Relaxed crystal structures

La2HfSe5 (Pnma), relaxed in r2SCAN+rVV10:
{"group": "Pnma", "cell": {"a": 11.935, "b": 8.554, "c": 7.715}, "sites": [["La", "8d", 0.1711, 0.0005, 0.0617], ["Hf", "4c", 0.0092, 0.25, 0.5731], ["Se", "4c", 0.0057, 0.25, 0.9417], ["Se", "4c", 0.1922, 0.25, 0.3623], ["Se", "4c", 0.2915, 0.25, 0.8435], ["Se", "8d", 0.0715, 0.536, 0.6786]]}

ZnGa2Se4 (I-4), relaxed in r2SCAN+rVV10:
{"group": "I-4", "cell": {"a": 5.527, "c": 10.868}, "sites": [["Zn", "2a", 0, 0, 0], ["Ga", "2b", 0, 0, 0.5], ["Ga", "2c", 0, 0.5, 0.25], ["Se", "8g", 0.2339, 0.2598, 0.6333]]}

LaSc3Te6 (P21/m), relaxed in r2SCAN+rVV10:
{"group": "P2_1/m", "cell": {"a": 12.098, "b": 4.25, "c": 12.357, "beta": 109.42}, "sites": [["La", "2e", 0.0519, 0.25, 0.2021], ["Sc", "2e", 0.1568, 0.25, 0.5864], ["Sc", "2e", 0.4434, 0.25, 0.3394], ["Sc", "2e", 0.68, 0.25, 0.001], ["Te", "2e", 0.1259, 0.25, 0.9681], ["Te", "2e", 0.3885, 0.25, 0.5574], ["Te", "2e", 0.4799, 0.25, 0.116], ["Te", "2e", 0.7264, 0.25, 0.77], ["Te", "2e", 0.7962, 0.25, 0.2514], ["Te", "2e", 0.9162, 0.25, 0.5868]]}

LaSc3Te6 (P21/c), relaxed in r2SCAN+rVV10:
{"group": "P2_1/a", "cell": {"a": 15.504, "b": 15.275, "c": 12.49, "beta": 122.41}, "sites": [["La", "4e", 0.7631, 0.6738, 0.5813], ["La", "4e", 0.7629, 0.6706, 0.9366], ["Sc", "4e", 0.4135, 0.0926, 0.3597], ["Sc", "4e", 0.416, 0.0918, 0.6925], ["Sc", "4e", 0.4134, 0.0947, 0.0253], ["Sc", "4e", 0.4442, 0.6155, 0.3788], ["Sc", "4e", 0.4457, 0.6076, 0.7124], ["Sc", "4e", 0.449, 0.612, 0.052], ["Te", "4e", 0.202, 0.1662, 0.2171], ["Te", "4e", 0.2022, 0.1581, 0.5517], ["Te", "4e", 0.2032, 0.1611, 0.8841], ["Te", "4e", 0.127, 0.4621, 0.1684], ["Te", "4e", 0.125, 0.4634, 0.5025], ["Te", "4e", 0.1271, 0.4678, 0.8333], ["Te", "4e", 0.5438, 0.783, 0.4454], ["Te", "4e", 0.5331, 0.7837, 0.7718], ["Te", "4e", 0.52, 0.7898, 0.0988], ["Te", "4e", 0.4013, 0.4257, 0.3522], ["Te", "4e", 0.4036, 0.4245, 0.6845], ["Te", "4e", 0.4056, 0.4269, 0.0201]]}

LaYSc2Te6 (P21/m), relaxed in r2SCAN+rVV10:
{"group": "P2_1/m", "cell": {"a": 12.203, "b": 4.29, "c": 12.492, "beta": 109.04}, "sites": [["La", "2e", 0.055, 0.25, 0.2039], ["Sc", "2e", 0.1553, 0.25, 0.5822], ["Sc", "2e", 0.4437, 0.25, 0.3424], ["Y", "2e", 0.679, 0.25, 0.0026], ["Te", "2e", 0.1199, 0.25, 0.9658], ["Te", "2e", 0.3892, 0.25, 0.5581], ["Te", "2e", 0.4886, 0.25, 0.1273], ["Te", "2e", 0.7255, 0.25, 0.7641], ["Te", "2e", 0.8048, 0.25, 0.2598], ["Te", "2e", 0.9174, 0.25, 0.5879]]}

LaYSc2Te6 (P21/c), relaxed in r2SCAN+rVV10:
{"group": "P2_1/a", "cell": {"a": 15.65, "b": 15.512, "c": 12.691, "beta": 122.65}, "sites": [["La", "4e", 0.7605, 0.6725, 0.5817], ["La", "4e", 0.7606, 0.6694, 0.936], ["Y", "4e", 0.4141, 0.0927, 0.3588], ["Sc", "4e", 0.4153, 0.0947, 0.697], ["Sc", "4e", 0.4143, 0.0936, 0.0235], ["Sc", "4e", 0.4405, 0.6173, 0.3739], ["Y", "4e", 0.4396, 0.6039, 0.707], ["Sc", "4e", 0.4493, 0.6136, 0.051], ["Te", "4e", 0.2012, 0.1743, 0.2125], ["Te", "4e", 0.2063, 0.1678, 0.5623], ["Te", "4e", 0.2043, 0.1603, 0.8885], ["Te", "4e", 0.1275, 0.4632, 0.168], ["Te", "4e", 0.1333, 0.4676, 0.4988], ["Te", "4e", 0.1252, 0.4652, 0.8393], ["Te", "4e", 0.5412, 0.7818, 0.438], ["Te", "4e", 0.5324, 0.7832, 0.7795], ["Te", "4e", 0.5173, 0.7906, 0.0943], ["Te", "4e", 0.4015, 0.4273, 0.3578], ["Te", "4e", 0.4066, 0.4141, 0.6876], ["Te", "4e", 0.4037, 0.4307, 0.0153]]}
